Relaxed surfaces of MoWS4 (Pc)

Miller indices refer to the conventional cell with roughly a = 6.4 Å, b = 6.3 Å, c = 5.5 Å, beta = 106.6°. A slab's termination, or an adsorbate's site, needn't be the most stable one. Unless it was free, the lattice is the bulk crystal's, which may come from another functional.

A (100) slab (4 Mo, 16 S and 4 W atoms), relaxed in r2SCAN+rVV10 with the first 8 atoms held:
24
Lattice="5.4967 0 0 0 6.3473 0 0 0 24.0494" pbc="T T F"
S 0.912 0.794 10.512
S 3.669 2.381 10.51
S 0.921 3.967 10.51
S 3.66 5.553 10.512
S 4.575 0.794 13.537
S 1.835 2.38 13.539
S 4.584 3.967 13.539
S 1.827 5.554 13.537
S 0.91 0.796 7.393
S 3.671 2.382 7.396
S 0.922 3.965 7.396
S 3.659 5.552 7.393
Mo 2.743 0.791 8.952
W 0.007 2.378 8.954
W 2.755 3.969 8.954
Mo 5.491 5.556 8.952
Mo 0.909 0.791 15.098
W 3.67 2.378 15.096
W 0.922 3.969 15.096
Mo 3.658 5.556 15.098
S 4.573 0.796 16.656
S 1.837 2.382 16.653
S 4.585 3.965 16.653
S 1.825 5.551 16.656

A (100) slab (6 Mo, 24 S and 6 W atoms), relaxed in r2SCAN+rVV10 with the first 12 atoms held:
36
Lattice="5.4967 0 0 0 6.3473 0 0 0 30.2166" pbc="T T F"
S 4.575 0.794 13.537
S 1.835 2.38 13.539
S 4.584 3.967 13.539
S 1.827 5.554 13.537
Mo 0.909 0.791 15.109
W 3.669 2.378 15.109
W 0.921 3.969 15.109
Mo 3.658 5.556 15.109
S 4.575 0.794 16.679
S 1.836 2.381 16.678
S 4.584 3.967 16.678
S 1.827 5.553 16.679
S 0.909 0.795 7.307
S 3.669 2.382 7.309
S 0.921 3.966 7.309
S 3.657 5.552 7.307
Mo 2.741 0.792 8.866
W 0.006 2.378 8.867
W 2.754 3.969 8.867
Mo 5.49 5.556 8.866
S 0.909 0.795 10.426
S 3.669 2.382 10.424
S 0.921 3.965 10.424
S 3.657 5.552 10.426
S 2.741 0.795 19.791
S 0.005 2.382 19.793
S 2.753 3.966 19.793
S 5.49 5.552 19.791
Mo 4.574 0.792 21.351
W 1.838 2.378 21.351
W 4.587 3.969 21.351
Mo 1.825 5.555 21.351
S 2.741 0.795 22.91
S 0.005 2.382 22.908
S 2.753 3.966 22.908
S 5.49 5.552 22.91
